Relaxed surfaces of Zr4BeB7 (P-6m2)

Miller indices refer to the conventional cell with roughly a = 6.5 Å, c = 3.5 Å. A slab's termination, or an adsorbate's site, needn't be the most stable one. Unless it was free, the lattice is the bulk crystal's, which may come from another functional.

A (20-21) slab (35 B, 5 Be and 20 Zr atoms), relaxed in r2SCAN with the first 19 atoms held:
60
Lattice="6.4555 0 0 3.2277 8.9997 0 0 0 24.5221" pbc="T T F"
B 6.455 1.83 10.429
B 4.794 6.313 10.451
B 8.117 6.313 10.451
Be 3.228 0.672 11.89
B 6.455 0.659 11.906
B 4.823 5.179 11.881
B 8.088 5.179 11.881
Zr 1.597 2.639 12.247
Zr 4.858 2.639 12.247
Zr 3.228 7.133 12.255
Zr 6.455 7.121 12.27
B 1.567 0.076 12.641
B 4.889 0.076 12.641
B 3.228 4.627 12.577
B 6.455 4.593 12.62
Be 3.228 3.436 14.08
B 6.455 3.422 14.097
B 4.823 7.942 14.072
B 8.088 7.942 14.072
Be 6.455 4.206 7.538
B 3.228 4.22 7.718
B 4.846 8.73 7.711
B 8.065 8.73 7.711
Zr 3.228 1.592 7.871
Zr 6.455 1.561 7.907
Zr 4.776 6.128 7.884
Zr 8.135 6.128 7.884
B 6.455 8.143 8.091
B 1.677 3.6 8.247
B 4.778 3.6 8.247
B 3.228 8.121 8.25
B 1.628 2.411 9.675
B 4.828 2.411 9.675
B 3.228 6.883 9.727
Be 6.455 6.899 9.656
Zr 3.228 4.359 10.118
Zr 6.455 4.352 10.084
Zr 4.814 8.873 10.126
Zr 8.097 8.873 10.126
B 3.228 1.842 10.345
Zr 3.228 0.886 14.407
Zr 6.455 0.894 14.386
Zr 4.852 5.409 14.396
Zr 8.059 5.409 14.396
B 1.565 2.838 14.849
B 4.89 2.838 14.849
B 3.228 7.394 14.797
B 6.455 7.361 14.813
B 1.596 1.639 16.271
B 4.859 1.639 16.271
B 6.455 6.113 16.275
Be 3.228 6.146 16.359
Zr 6.455 3.632 16.617
Zr 4.851 8.185 16.618
Zr 8.059 8.185 16.618
Zr 3.228 3.654 16.683
B 3.228 1.037 16.784
B 6.455 1.006 16.812
B 4.927 5.47 16.826
B 7.984 5.47 16.826

A (11-21) slab (35 B, 5 Be and 20 Zr atoms), relaxed in r2SCAN with the first 24 atoms held:
60
Lattice="7.3558 0 0 -1.1422 7.2666 0 0 0 25.7614" pbc="T T F"
B 2.536 0.098 11.106
B 1.103 1.323 11.106
Zr 3.381 2.505 11.119
B 5.684 3.696 11.106
Be 4.226 4.942 11.106
Zr -0.853 6.156 11.094
B 7.059 1.128 12.262
B 5.659 2.3 12.283
Zr 0.548 3.509 12.297
B 2.768 4.713 12.332
B 1.394 5.914 12.31
Zr 3.64 7.155 12.297
Zr 1.979 0.866 13.475
B 4.226 2.075 13.487
B 2.794 3.3 13.487
Zr 5.071 4.482 13.5
B 0.019 5.673 13.487
Be 5.917 6.919 13.487
B 1.394 3.105 14.643
B 4.226 0.625 14.691
Zr 6.473 1.865 14.678
B -0.006 4.277 14.664
Zr 2.239 5.486 14.678
B 4.459 6.69 14.712
Zr 0.257 3.209 7.603
Zr 3.385 6.905 7.608
B 6.772 0.858 7.735
B 2.482 4.611 7.66
B 1.179 5.599 7.745
B 5.494 1.942 7.77
Be 2.56 2.962 8.616
Zr 1.661 0.525 8.73
B 4.031 1.71 8.743
Zr 4.799 4.176 8.654
B -0.304 5.385 8.689
B 5.617 6.623 8.679
B 3.971 0.322 9.919
B 1.082 2.742 9.926
B -0.296 3.937 9.932
B 4.22 6.424 9.868
Zr 6.217 1.533 10.012
Zr 1.952 5.175 10.001
Zr 3.66 2.849 15.815
Zr -0.591 6.447 15.775
B 2.855 0.381 15.873
Be 1.398 1.629 15.892
B 5.905 4.044 15.861
B 4.486 5.254 15.869
Zr 5.099 0.184 17.077
B 5.904 2.607 17.108
Zr 0.784 3.856 17.05
B 3.101 5.085 17.071
B 1.682 6.249 17.06
B -0.054 1.407 17.197
B 0.164 6.051 18.018
B -1.097 7.156 18.03
B 4.462 2.348 18.081
Zr 2.24 1.071 18.22
Be 3.087 3.545 18.235
Zr 5.371 4.784 18.169

A (30-31) slab (49 B, 7 Be and 28 Zr atoms), relaxed in r2SCAN with the first 30 atoms held:
84
Lattice="6.4555 0 0 3.2277 11.9653 0 0 0 26.5333" pbc="T T F"
B 1.632 3.376 11.61
B 4.823 3.376 11.61
Zr 3.228 5.365 11.619
Zr 6.455 5.356 11.636
B 4.794 7.346 11.643
B 8.117 7.346 11.643
Zr 1.597 0.945 12.434
Zr 4.858 0.945 12.434
B 6.455 2.935 12.443
B 3.228 2.961 12.395
Be 6.455 10.912 12.443
B 3.228 10.902 12.462
B 4.823 6.493 13.257
B 8.088 6.493 13.257
Zr 3.228 8.482 13.267
Zr 6.455 8.473 13.284
B 4.794 10.464 13.291
B 8.117 10.464 13.291
B 3.228 6.078 14.042
Be 3.228 2.064 14.09
B 6.455 2.054 14.109
Zr 1.597 4.063 14.082
Zr 4.858 4.063 14.082
B 6.455 6.053 14.09
B 1.567 1.616 14.938
B 4.889 1.616 14.938
B 4.823 9.611 14.905
B 8.088 9.611 14.905
Zr 3.228 11.6 14.914
Zr 6.455 11.591 14.931
Be 6.455 1.491 7.506
B 3.228 1.282 7.803
B 1.68 1.054 8.25
B 4.776 1.054 8.25
Zr 6.455 10.945 8.338
Zr 3.228 10.991 8.361
B 4.836 9.15 8.525
B 8.075 9.15 8.525
B 6.455 8.655 9.001
Be 6.455 4.725 9.148
Zr 4.778 6.667 9.153
Zr 8.133 6.667 9.153
B 3.228 8.674 9.166
B 3.228 4.786 9.33
B 1.627 0.242 9.934
B 4.829 0.242 9.934
Zr 3.228 2.301 9.946
Zr 6.455 2.248 9.974
B 1.67 4.296 9.996
B 4.786 4.296 9.996
B 6.455 11.795 10.706
B 3.228 7.766 10.83
Be 6.455 7.768 10.765
B 3.228 11.782 10.757
Zr 4.814 9.793 10.866
Zr 8.097 9.793 10.866
Zr 4.853 7.188 15.693
Zr 8.058 7.188 15.693
B 3.228 9.198 15.717
B 6.455 9.167 15.731
Be 3.228 5.195 15.758
B 6.455 5.189 15.775
Zr 3.228 2.733 16.518
Zr 6.455 2.737 16.504
B 1.599 0.762 16.577
B 4.856 0.762 16.577
B 1.563 4.752 16.606
B 4.892 4.752 16.606
Zr 4.857 10.277 17.342
Zr 8.054 10.277 17.342
B 3.228 0.34 17.352
B 6.455 0.322 17.381
B 6.455 8.234 17.398
Be 3.228 8.275 17.482
B 4.929 7.721 18.077
B 7.982 7.721 18.077
B 1.6 3.844 18.223
B 4.856 3.844 18.223
Zr 6.455 5.86 18.195
Zr 3.228 5.886 18.264
B 3.228 3.353 18.844
Zr 1.614 1.549 18.932
Zr 4.842 1.549 18.932
B 6.455 3.323 18.872

A (10-11) slab (28 B, 4 Be and 16 Zr atoms), relaxed in r2SCAN with the first 20 atoms held:
48
Lattice="6.4555 0 0 3.2277 6.6098 0 0 0 26.4435" pbc="T T F"
B 1.661 2.011 10.994
B 4.794 2.011 10.994
Zr 4.825 4.559 11.472
Zr 8.086 4.559 11.472
B 1.632 0.467 11.968
B 4.823 0.467 11.968
B 6.455 6.326 12.442
B 3.228 6.279 12.471
Zr 3.228 2.186 12.968
Zr 6.455 2.17 12.978
B 3.228 4.685 13.477
Be 6.455 4.703 13.465
B 4.794 3.892 13.977
B 8.117 3.892 13.977
Zr 4.825 6.44 14.454
Zr 8.086 6.44 14.454
B 1.632 2.348 14.951
B 4.823 2.348 14.951
B 3.228 1.597 15.424
B 6.455 1.551 15.453
Be 6.455 0.439 7.519
B 3.228 0.942 7.791
B 1.736 0.195 8.144
B 4.719 0.195 8.144
Zr 1.686 2.649 8.523
Zr 4.769 2.649 8.523
B 4.852 5.201 8.98
B 8.059 5.201 8.98
B 6.455 4.441 9.342
B 3.228 4.396 9.437
Zr 6.455 0.289 10.025
Zr 3.228 0.276 10.06
Be 6.455 2.824 10.442
B 3.228 2.804 10.488
Zr 3.228 4.076 15.908
Zr 6.455 4.057 15.916
B 3.228 6.583 16.496
Be 6.455 6.589 16.474
B 4.792 5.778 16.985
B 8.119 5.778 16.985
Zr 1.606 1.725 17.443
Zr 4.85 1.725 17.443
B 4.829 4.186 17.957
B 8.082 4.186 17.957
B 3.228 3.479 18.271
B 6.455 3.497 18.253
Zr 3.228 5.838 18.823
Zr 6.455 5.825 18.843
